Relaxed structures: Ni(111) on HfSiO4(101) (zircon structure)

The metal film is strained to fit the substrate, and the learned potential PET-MAD placed it. DFT then relaxed the substrate's upper half and the film's two nearest planes, with the rest of the film rigid.

The substrate's slab alone (8 Hf, 32 O and 8 Si atoms), relaxed in r2SCAN+rVV10:
48
Lattice="3.9069 5.2779 0 -7.1299 5.2779 0 0 0 26.3717" pbc="T T F"
O -3.746 3.197 5.501
O 1.772 3.197 5.501
O -2.197 5.29 5.5
O 3.321 5.29 5.5
Hf 0.787 1.461 5.626
Hf -0.824 6.739 5.626
O -0.836 2.662 5.895
O -2.447 7.94 5.895
Si -3.445 4.594 6.246
Si 2.073 4.594 6.246
O -4.787 5.587 6.289
O 0.731 5.587 6.289
Si -0.78 2.62 7.476
Si -2.392 7.898 7.476
O 0.556 1.631 7.64
O -1.056 6.909 7.64
O -3.328 4.507 7.919
O 2.191 4.507 7.919
O -2.049 2.039 8.279
O -0.594 4.003 8.279
O -3.66 7.317 8.279
O -2.206 9.281 8.279
Hf -5.066 5.793 8.593
Hf 0.452 5.793 8.593
Hf -2.393 3.814 9.654
Hf -4.005 9.092 9.654
O -6.83 5.577 9.977
O -1.312 5.577 9.977
O -5.375 7.543 9.977
O 0.143 7.543 9.977
O -4.097 5.075 10.364
O 1.421 5.075 10.364
O -0.862 2.681 10.62
O -2.474 7.959 10.62
Si 0.475 1.691 10.771
Si -1.136 6.969 10.771
O -2.643 3.999 11.986
O 2.875 3.999 11.986
Si -3.979 4.988 12.047
Si 1.539 4.988 12.047
O 0.538 1.644 12.353
O -1.073 6.921 12.353
Hf -1.083 2.844 12.629
Hf -2.695 8.122 12.629
O -5.231 4.293 12.782
O 0.287 4.293 12.782
O -3.68 6.387 12.783
O 1.838 6.387 12.783

The strained film alone (44 Ni atoms), relaxed in r2SCAN+rVV10:
44
Lattice="3.9069 5.2779 0 -7.1299 5.2779 0 0 0 26.3717" pbc="T T F"
Ni -1.243 1.857 14.973
Ni 1.119 2.337 14.972
Ni -2.832 3.776 14.973
Ni -0.47 4.256 14.973
Ni 1.892 4.736 14.973
Ni -6.783 5.216 14.973
Ni -4.421 5.696 14.973
Ni -2.06 6.175 14.973
Ni 0.302 6.655 14.973
Ni -3.649 8.095 14.972
Ni -1.287 8.574 14.973
Ni -2.579 2.369 16.944
Ni -0.218 2.849 16.944
Ni 2.144 3.328 16.944
Ni -4.169 4.288 16.944
Ni -1.807 4.768 16.944
Ni 0.555 5.248 16.944
Ni 2.917 5.728 16.944
Ni -5.758 6.207 16.944
Ni -3.396 6.687 16.944
Ni -1.034 7.167 16.944
Ni -2.624 9.086 16.944
Ni 0.034 1.442 18.924
Ni -1.556 3.361 18.924
Ni 0.806 3.841 18.924
Ni 3.168 4.32 18.924
Ni -5.507 4.8 18.924
Ni -3.145 5.28 18.924
Ni -0.783 5.76 18.924
Ni 1.579 6.24 18.924
Ni -4.734 7.199 18.924
Ni -2.373 7.679 18.924
Ni -0.011 8.159 18.924
Ni -1.284 1.921 20.925
Ni 1.078 2.401 20.925
Ni -2.873 3.841 20.925
Ni -0.511 4.32 20.925
Ni 1.851 4.8 20.925
Ni -6.824 5.28 20.925
Ni -4.462 5.76 20.925
Ni -2.1 6.24 20.925
Ni 0.261 6.72 20.925
Ni -3.69 8.159 20.925
Ni -1.328 8.639 20.925
